Relaxed point defects in Sr2ZrSiO6 (Fm-3m)

Each is one defect in a periodic cell, named by the atoms that it adds and removes. Nearby atoms may have rearranged, and its site needn't be the most stable one. Unless it was free, the lattice is the bulk crystal's, which may come from another functional.

As in place of one Si atom (AsO36Si5Sr12Zr6, charge +1), loosely relaxed in r2SCAN:
60
Lattice="7.7657 3.8828 -3.8828 3.8828 -7.7657 -3.8828 -3.8828 -3.8828 -7.7657" pbc="T T T"
Sr 5.83 -5.823 -13.59
Zr 3.888 -7.762 -11.685
O 1.809 -7.764 -11.645
O 5.961 -7.768 -11.647
O 7.762 -5.958 -11.643
O 3.886 -5.688 -11.65
Si 3.883 -3.884 -11.647
O 5.686 -3.881 -11.647
Zr 7.734 -3.882 -11.648
O 3.88 -2.08 -11.647
Zr 3.876 -0.006 -11.606
O -0.003 -7.764 -9.841
O 3.883 -3.882 -9.843
Sr 1.923 -9.727 -9.731
Sr 1.928 -5.808 -9.722
Sr 5.841 -5.806 -9.725
Sr 1.937 -1.945 -9.705
Sr 5.83 -1.94 -9.709
O 3.89 -7.769 -9.582
O 0.002 -3.887 -9.571
O 7.768 -3.888 -9.572
O 3.886 -0.002 -9.562
O 2.065 -7.772 -7.771
As 3.884 -7.768 -7.763
O 3.88 -5.949 -7.762
O 0.002 -5.69 -7.767
O 7.768 -5.692 -7.768
O -1.81 -3.885 -7.768
Si 0 -3.883 -7.765
O 1.808 -3.879 -7.762
O 5.961 -3.889 -7.768
Si 7.766 -3.893 -7.772
O 9.57 -3.883 -7.764
Zr 3.888 -3.846 -7.769
O -0.004 -2.076 -7.764
O 7.763 -2.085 -7.763
O 3.886 -1.799 -7.765
Si 3.882 0.008 -7.756
O 5.687 0.005 -7.759
Zr 7.759 -0.041 -7.762
O -0.003 -3.881 -5.957
O 7.763 -3.883 -5.965
O 3.879 0.002 -5.956
O 3.877 -7.766 -5.943
Sr 1.922 -5.8 -5.806
Sr 5.843 -5.804 -5.798
Sr 1.958 -1.969 -5.843
Sr 5.819 -1.944 -5.819
Sr 5.805 1.921 -5.802
O 3.884 -3.886 -5.689
O 7.766 -0.002 -5.686
O 3.885 -5.692 -3.884
O 2.073 -3.887 -3.885
Si 3.883 -3.884 -3.881
O 3.879 -2.077 -3.879
O 0.005 -1.822 -3.881
O 1.82 0.001 -3.873
Zr 3.917 -0.001 -3.881
O 5.963 -0.005 -3.882
Sr 1.958 -1.963 -1.92

As in place of one Si atom (AsO36Si5Sr12Zr6, charge -1), loosely relaxed in r2SCAN:
60
Lattice="7.7657 3.8828 -3.8828 3.8828 -7.7657 -3.8828 -3.8828 -3.8828 -7.7657" pbc="T T T"
Sr 5.818 -5.817 -13.584
O 5.946 -7.927 -11.771
Zr 3.868 -7.767 -11.733
O 3.993 -5.69 -11.663
O 1.78 -7.62 -11.591
O 7.519 -5.975 -11.62
Si 3.872 -3.883 -11.645
Zr 7.701 -3.889 -11.644
O 5.637 -3.755 -11.589
O 3.748 -2.078 -11.623
Zr 3.872 -0.001 -11.565
O 4.025 -7.831 -9.779
O -0.112 -7.738 -9.845
O 3.81 -3.866 -9.845
Sr 1.948 -9.718 -9.739
Sr 1.931 -5.832 -9.714
Sr 5.792 -5.843 -9.707
Sr 1.921 -1.954 -9.713
Sr 5.822 -1.947 -9.709
O 0.094 -3.926 -9.566
O 7.812 -3.885 -9.563
O 3.973 0.024 -9.523
O 1.867 -8.128 -7.86
As 3.872 -7.782 -7.76
O 3.513 -5.752 -7.769
O 7.973 -5.678 -7.787
O 5.94 -4.051 -7.843
O -1.803 -4.033 -7.816
Si 0 -3.875 -7.771
Si 7.759 -3.904 -7.779
Zr 3.87 -3.822 -7.766
O -0.192 -2.084 -7.831
O 7.598 -2.115 -7.778
O 4.031 -1.756 -7.756
Zr 7.754 -0.055 -7.763
Si 3.862 0.024 -7.754
O 0.147 -5.69 -7.749
O 9.562 -3.726 -7.656
O 1.774 -3.649 -7.697
O 5.686 0.177 -7.683
O -0.078 -3.879 -5.967
O 7.658 -3.896 -6.013
O 3.806 0.001 -5.962
O 3.746 -7.756 -5.765
Sr 1.927 -5.827 -5.81
Sr 5.79 -5.809 -5.803
Sr 1.938 -1.941 -5.837
Sr 5.805 -1.935 -5.822
Sr 5.824 1.954 -5.813
O 3.94 -3.868 -5.677
O 7.812 -0.02 -5.683
O 2.082 -4.107 -3.948
Si 3.859 -3.887 -3.878
O 3.716 -2.078 -3.886
O 0.343 -1.99 -3.854
O 5.988 -0.129 -3.941
Zr 3.925 -0.002 -3.88
O 4.043 -5.684 -3.841
O 1.986 0.327 -3.766
Sr 1.938 -1.934 -1.92

As in place of one Si atom (AsO36Si5Sr12Zr6, charge +1), relaxed in HSE06:
60
Lattice="7.7657 3.8828 -3.8828 3.8828 -7.7657 -3.8828 -3.8828 -3.8828 -7.7657" pbc="T T T"
Sr 5.827 -5.823 -13.592
Zr 3.888 -7.762 -11.685
O 1.812 -7.765 -11.646
O 5.958 -7.767 -11.647
O 7.762 -5.955 -11.644
O 3.887 -5.69 -11.648
Si 3.883 -3.884 -11.647
O 5.69 -3.881 -11.647
Zr 7.735 -3.882 -11.649
O 3.879 -2.078 -11.646
Zr 3.877 -0.006 -11.608
O -0.002 -7.765 -9.839
O 3.884 -3.883 -9.841
Sr 1.925 -9.728 -9.732
Sr 1.923 -5.806 -9.724
Sr 5.844 -5.806 -9.726
Sr 1.939 -1.945 -9.703
Sr 5.827 -1.939 -9.709
O 3.887 -7.767 -9.585
O 0.002 -3.885 -9.572
O 7.767 -3.887 -9.576
O 3.884 0 -9.565
O 2.062 -7.77 -7.769
As 3.882 -7.766 -7.765
O 3.879 -5.946 -7.765
O 0.003 -5.693 -7.765
O 7.769 -5.696 -7.767
O -1.812 -3.886 -7.765
Si 0 -3.883 -7.763
O 1.812 -3.88 -7.762
O 5.958 -3.888 -7.768
Si 7.766 -3.894 -7.774
O 9.572 -3.884 -7.764
Zr 3.888 -3.846 -7.769
O -0.003 -2.073 -7.765
O 7.762 -2.083 -7.765
O 3.886 -1.802 -7.763
Si 3.883 0.008 -7.755
O 5.69 0.003 -7.76
Zr 7.76 -0.04 -7.76
O -0.001 -3.883 -5.954
O 7.764 -3.885 -5.963
O 3.881 0.001 -5.952
O 3.878 -7.767 -5.944
Sr 1.925 -5.799 -5.803
Sr 5.84 -5.806 -5.797
Sr 1.957 -1.969 -5.842
Sr 5.821 -1.945 -5.82
Sr 5.804 1.92 -5.802
O 3.884 -3.884 -5.692
O 7.765 -0.002 -5.688
O 3.886 -5.695 -3.881
O 2.071 -3.888 -3.883
Si 3.883 -3.885 -3.882
O 3.88 -2.075 -3.88
O 0.004 -1.821 -3.881
O 1.82 0.001 -3.876
Zr 3.914 -0.003 -3.879
O 5.959 -0.005 -3.881
Sr 1.96 -1.962 -1.921

As in place of one Si atom (AsO36Si5Sr12Zr6, charge -1), relaxed in HSE06:
60
Lattice="7.7657 3.8828 -3.8828 3.8828 -7.7657 -3.8828 -3.8828 -3.8828 -7.7657" pbc="T T T"
Sr 5.814 -5.818 -13.585
O 5.944 -7.916 -11.769
Zr 3.869 -7.769 -11.733
O 3.983 -5.693 -11.661
O 1.782 -7.628 -11.597
O 7.529 -5.973 -11.624
Si 3.871 -3.884 -11.645
Zr 7.699 -3.89 -11.646
O 5.638 -3.765 -11.592
O 3.758 -2.076 -11.626
Zr 3.873 -0.001 -11.566
O 4.015 -7.825 -9.778
O -0.111 -7.737 -9.844
O 3.815 -3.861 -9.843
Sr 1.95 -9.717 -9.741
Sr 1.928 -5.83 -9.714
Sr 5.796 -5.843 -9.706
Sr 1.925 -1.951 -9.71
Sr 5.819 -1.945 -9.709
O 0.093 -3.925 -9.567
O 7.806 -3.886 -9.568
O 3.969 0.024 -9.522
O 1.866 -8.11 -7.86
As 3.875 -7.783 -7.757
O 3.533 -5.75 -7.772
O 7.963 -5.681 -7.783
O -1.805 -4.025 -7.811
O 5.938 -4.038 -7.84
Si -0.001 -3.876 -7.77
Si 7.76 -3.905 -7.782
Zr 3.868 -3.819 -7.766
O -0.183 -2.084 -7.835
O 7.609 -2.116 -7.784
O 4.02 -1.756 -7.751
Zr 7.756 -0.058 -7.762
Si 3.862 0.024 -7.751
O 0.135 -5.694 -7.747
O 1.774 -3.658 -7.7
O 9.565 -3.736 -7.659
O 5.689 0.163 -7.688
O -0.072 -3.882 -5.965
O 7.662 -3.897 -6.015
O 3.813 0.001 -5.958
O 3.753 -7.756 -5.765
Sr 1.933 -5.822 -5.81
Sr 5.789 -5.81 -5.801
Sr 1.93 -1.941 -5.838
Sr 5.808 -1.937 -5.822
Sr 5.82 1.951 -5.814
O 3.933 -3.865 -5.678
O 7.808 -0.024 -5.684
O 2.082 -4.095 -3.946
Si 3.862 -3.887 -3.878
O 3.73 -2.074 -3.89
O 5.986 -0.12 -3.936
Zr 3.928 -0.001 -3.879
O 4.032 -5.685 -3.835
O 0.319 -1.991 -3.85
O 1.986 0.305 -3.766
Sr 1.941 -1.936 -1.921

As in place of one Si atom (AsO36Si5Sr12Zr6, atomic moments summing to 1 μB), loosely relaxed in HSE06:
60
Lattice="7.7657 3.8828 -3.8828 3.8828 -7.7657 -3.8828 -3.8828 -3.8828 -7.7657" pbc="T T T"
Sr 5.824 -5.823 -13.592
O 1.804 -7.765 -11.656
Zr 3.883 -7.766 -11.705
O 5.957 -7.772 -11.66
O 3.885 -5.692 -11.656
O 7.738 -5.96 -11.639
Si 3.882 -3.884 -11.646
O 5.662 -3.879 -11.641
Zr 7.71 -3.883 -11.65
O 3.879 -2.077 -11.635
Zr 3.881 -0.002 -11.589
O -0.023 -7.763 -9.841
O 3.876 -3.874 -9.839
Sr 1.944 -9.709 -9.716
O 3.884 -7.772 -9.683
Sr 1.932 -5.828 -9.704
Sr 5.828 -5.826 -9.706
Sr 1.94 -1.946 -9.699
Sr 5.825 -1.94 -9.706
O 0.022 -3.889 -9.568
O 7.753 -3.892 -9.571
O 3.893 0.009 -9.543
O 1.963 -7.79 -7.768
As 3.884 -7.77 -7.762
O 3.858 -5.847 -7.762
O -0.007 -5.69 -7.764
O 7.791 -5.692 -7.771
O -1.805 -3.889 -7.752
Si 0 -3.884 -7.763
O 1.804 -3.859 -7.753
O 5.957 -3.885 -7.771
Si 7.766 -3.899 -7.778
O 9.574 -3.882 -7.75
Zr 3.884 -3.826 -7.764
O -0.014 -2.08 -7.781
O 7.763 -2.106 -7.775
O 3.886 -1.779 -7.754
Zr 7.765 -0.06 -7.761
O 5.692 0.001 -7.757
Si 3.882 0.013 -7.75
O -0.001 -3.9 -5.959
O 7.756 -3.895 -5.986
O 3.896 0.006 -5.956
O 3.882 -7.766 -5.844
Sr 1.947 -5.816 -5.82
Sr 5.82 -5.824 -5.811
Sr 1.94 -1.954 -5.824
Sr 5.824 -1.947 -5.819
Sr 5.82 1.939 -5.822
O 3.883 -3.868 -5.684
O 7.771 -0.011 -5.687
O 3.895 -5.689 -3.863
O 2.078 -3.909 -3.891
Si 3.883 -3.885 -3.881
O 3.892 -2.079 -3.879
O 0.025 -1.921 -3.882
O 1.92 0.015 -3.875
Zr 3.938 -0.005 -3.878
O 5.985 -0.005 -3.885
Sr 1.952 -1.943 -1.94
